Relaxed structures from a DFT study of NH3 adsorbed on bare amorphous HfO2

They can include metastable forms and reference structures, such as a clean host or a free molecule. Learned potentials proposed many of the starting structures, and made any amorphous part.

A slab (H9Hf28NO59), relaxed in r2SCAN+rVV10 with the first 49 atoms held:
97
Lattice="11.0452 0 0 -0.3012 10.8186 0 0 0 28" pbc="T T F"
H 3.936 6.808 5
O 4.146 7.473 5.655
H 0.503 1.544 6.021
H 2.618 3.776 6.006
O 1.034 0.885 6.479
O 1.971 3.436 6.627
H 6.892 8.544 6.691
O 1.544 9.102 6.869
O 9.528 8.735 7.066
Hf 3.057 7.979 7.209
H 4.377 10.627 7.22
O 2.018 6.307 7.3
O 4.565 9.685 7.311
O 6.901 8.257 7.61
Hf -0.088 9.996 7.559
O 10.165 4.413 7.75
Hf 2.333 1.742 7.914
O 4.261 1.958 7.916
Hf 1.026 4.792 7.981
H 6.879 6.044 7.958
O 9.872 0.572 8.287
O 6.962 5.309 8.578
O 7.571 2.533 8.751
Hf 8.725 8.243 8.782
O 1.72 0.124 8.932
Hf 5.617 9.168 9.042
O 1.548 3.061 9.13
Hf 8.717 4.309 9.109
O 3.958 7.954 9.117
Hf 5.618 2.347 9.356
O 9.403 6.454 9.389
O 10.53 9.066 9.431
O 5.564 0.263 9.567
Hf 8.797 1.012 9.78
O 7.66 9.826 9.836
O 0.983 5.385 9.872
O 5.046 4.194 9.951
O 6.887 7.56 9.973
O 9.74 2.813 10.215
Hf 6.206 5.764 10.69
O 1.466 8.172 10.661
Hf 0.733 10.249 10.7
Hf -0.152 6.857 10.828
Hf 0.517 3.438 10.92
O 7.726 4.499 10.956
O 4.279 2.079 11.061
O 6.846 1.814 11.203
Hf 3.387 7.977 11.179
O 5.192 9.052 11.168
O 9.957 0.194 11.286
O 4.155 6.13 11.336
O 1.002 1.503 11.386
O 2.824 10.182 11.519
Hf 5.119 0.287 11.632
O 10.301 5.049 11.604
Hf 3.986 3.958 11.728
O 9.409 8.088 11.835
Hf 7.381 8.721 11.75
O 2.014 4.163 12.168
O 6.752 6.891 12.413
Hf 7.43 3.095 12.642
O 5.739 4.42 12.642
O 6.666 10.447 12.575
O 0.473 9.929 12.759
O 0.469 6.835 12.927
Hf 10.76 1.044 13.034
O -0.06 3.138 13.201
O 3.061 8.118 13.262
O 8.762 1.666 13.401
O 4.432 0.306 13.506
O 3.781 2.92 13.535
Hf 10.342 5.146 13.593
O 8.354 4.703 13.707
Hf 10.243 8.559 13.8
O 7.899 8.664 13.942
Hf 2.311 10.165 13.863
Hf 1.919 3.34 14.041
O 1.561 1.271 14.135
O 6.295 2.444 14.197
Hf 7.523 6.521 14.204
Hf 7.643 10.783 14.265
Hf 2.037 6.817 14.388
O 9.668 10.447 14.437
O 3.354 5.215 14.47
O 9.528 6.778 14.642
Hf 5.066 4.12 14.765
O 0.876 4.988 14.853
O 0.962 8.528 14.883
Hf 4.918 1.018 15.324
O 6.171 5.743 15.342
O 6.635 0.104 15.699
O 3.154 10.486 15.664
O 4.48 2.808 16.127
H 4.149 7.176 16.239
H 3.225 8.564 16.249
N 3.194 7.532 16.259
H 2.792 7.259 17.151

A slab (H9Hf28NO59), relaxed in r2SCAN+rVV10 with the first 49 atoms held:
97
Lattice="11.0452 0 0 -0.3012 10.8186 0 0 0 28" pbc="T T F"
H 3.936 6.808 5
O 4.146 7.473 5.655
H 0.503 1.544 6.021
H 2.618 3.776 6.006
O 1.034 0.885 6.479
O 1.971 3.436 6.627
H 6.892 8.544 6.691
O 1.544 9.102 6.869
O 9.528 8.735 7.066
Hf 3.057 7.979 7.209
H 4.377 10.627 7.22
O 2.018 6.307 7.3
O 4.565 9.685 7.311
O 6.901 8.257 7.61
Hf -0.088 9.996 7.559
O 10.165 4.413 7.75
Hf 2.333 1.742 7.914
O 4.261 1.958 7.916
Hf 1.026 4.792 7.981
H 6.879 6.044 7.958
O 9.872 0.572 8.287
O 6.962 5.309 8.578
O 7.571 2.533 8.751
Hf 8.725 8.243 8.782
O 1.72 0.124 8.932
Hf 5.617 9.168 9.042
O 1.548 3.061 9.13
Hf 8.717 4.309 9.109
O 3.958 7.954 9.117
Hf 5.618 2.347 9.356
O 9.403 6.454 9.389
O 10.53 9.066 9.431
O 5.564 0.263 9.567
Hf 8.797 1.012 9.78
O 7.66 9.826 9.836
O 0.983 5.385 9.872
O 5.046 4.194 9.951
O 6.887 7.56 9.973
O 9.74 2.813 10.215
Hf 6.206 5.764 10.69
O 1.466 8.172 10.661
Hf 0.733 10.249 10.7
Hf -0.152 6.857 10.828
Hf 0.517 3.438 10.92
O 7.726 4.499 10.956
O 4.279 2.079 11.061
O 6.846 1.814 11.203
Hf 3.387 7.977 11.179
O 5.192 9.052 11.168
O 9.938 0.158 11.285
O 4.136 6.122 11.346
O 0.973 1.489 11.366
O 2.828 10.2 11.492
Hf 5.108 0.277 11.629
O 10.295 5.045 11.588
Hf 7.382 8.72 11.747
Hf 3.969 3.949 11.751
O 9.419 8.073 11.857
O 2.006 4.157 12.187
O 6.751 6.897 12.414
Hf 7.413 3.094 12.647
O 6.664 10.43 12.582
O 5.719 4.44 12.66
O 0.482 9.886 12.765
O 0.499 6.826 12.886
Hf 10.719 1.013 13.003
O 10.945 3.105 13.204
O 3.068 8.157 13.253
O 8.736 1.641 13.403
O 4.456 0.297 13.512
Hf 10.344 5.117 13.565
O 3.74 2.995 13.663
O 8.368 4.69 13.691
Hf 10.256 8.562 13.802
O 7.936 8.66 13.944
Hf 2.341 10.19 13.909
O 1.506 1.201 14.055
Hf 1.836 3.224 14.126
O 6.273 2.472 14.174
Hf 7.572 6.526 14.193
Hf 2 6.804 14.284
Hf 7.641 10.76 14.272
O 9.681 10.437 14.452
O 9.575 6.764 14.62
O 3.461 5.453 14.679
Hf 5.079 4.248 14.819
O 0.889 4.996 14.789
O 1.03 8.459 14.933
Hf 4.967 1.133 15.304
O 6.314 5.736 15.39
O 6.631 0.13 15.69
O 3.06 10.782 15.675
O 4.688 2.913 16.232
N 1.938 2.8 16.392
H 1.804 1.803 16.552
H 2.912 2.997 16.681
H 1.299 3.328 16.974

A slab (H9Hf28NO59), relaxed in r2SCAN+rVV10 with the first 49 atoms held:
97
Lattice="11.0452 0 0 -0.3012 10.8186 0 0 0 28" pbc="T T F"
H 3.936 6.808 5
O 4.146 7.473 5.655
H 0.503 1.544 6.021
H 2.618 3.776 6.006
O 1.034 0.885 6.479
O 1.971 3.436 6.627
H 6.892 8.544 6.691
O 1.544 9.102 6.869
O 9.528 8.735 7.066
Hf 3.057 7.979 7.209
H 4.377 10.627 7.22
O 2.018 6.307 7.3
O 4.565 9.685 7.311
O 6.901 8.257 7.61
Hf -0.088 9.996 7.559
O 10.165 4.413 7.75
Hf 2.333 1.742 7.914
O 4.261 1.958 7.916
Hf 1.026 4.792 7.981
H 6.879 6.044 7.958
O 9.872 0.572 8.287
O 6.962 5.309 8.578
O 7.571 2.533 8.751
Hf 8.725 8.243 8.782
O 1.72 0.124 8.932
Hf 5.617 9.168 9.042
O 1.548 3.061 9.13
Hf 8.717 4.309 9.109
O 3.958 7.954 9.117
Hf 5.618 2.347 9.356
O 9.403 6.454 9.389
O 10.53 9.066 9.431
O 5.564 0.263 9.567
Hf 8.797 1.012 9.78
O 7.66 9.826 9.836
O 0.983 5.385 9.872
O 5.046 4.194 9.951
O 6.887 7.56 9.973
O 9.74 2.813 10.215
Hf 6.206 5.764 10.69
O 1.466 8.172 10.661
Hf 0.733 10.249 10.7
Hf -0.152 6.857 10.828
Hf 0.517 3.438 10.92
O 7.726 4.499 10.956
O 4.279 2.079 11.061
O 6.846 1.814 11.203
Hf 3.387 7.977 11.179
O 5.192 9.052 11.168
O 9.938 0.157 11.285
O 4.136 6.122 11.346
O 0.973 1.489 11.365
O 2.828 10.2 11.492
Hf 5.108 0.277 11.629
O 10.295 5.045 11.588
Hf 7.382 8.72 11.747
Hf 3.969 3.949 11.751
O 9.419 8.073 11.856
O 2.006 4.157 12.187
O 6.751 6.897 12.414
Hf 7.413 3.094 12.647
O 6.664 10.431 12.582
O 5.719 4.44 12.66
O 0.482 9.886 12.764
O 0.498 6.826 12.886
Hf 10.719 1.013 13.003
O 10.945 3.105 13.204
O 3.068 8.157 13.253
O 8.737 1.642 13.403
O 4.455 0.298 13.512
Hf 10.344 5.117 13.565
O 3.74 2.995 13.664
O 8.368 4.69 13.692
Hf 10.255 8.562 13.802
O 7.936 8.661 13.943
Hf 2.341 10.191 13.908
O 1.506 1.202 14.055
Hf 1.835 3.225 14.126
O 6.273 2.471 14.173
Hf 7.572 6.527 14.193
Hf 1.999 6.805 14.284
Hf 7.641 10.761 14.272
O 9.681 10.437 14.452
O 9.575 6.765 14.62
O 3.461 5.453 14.68
Hf 5.08 4.249 14.819
O 0.889 4.997 14.789
O 1.03 8.459 14.933
Hf 4.967 1.133 15.304
O 6.314 5.737 15.39
O 6.631 0.131 15.69
O 3.06 10.783 15.675
O 4.692 2.914 16.233
N 1.944 2.799 16.39
H 1.804 1.803 16.552
H 2.92 2.99 16.674
H 1.314 3.333 16.978
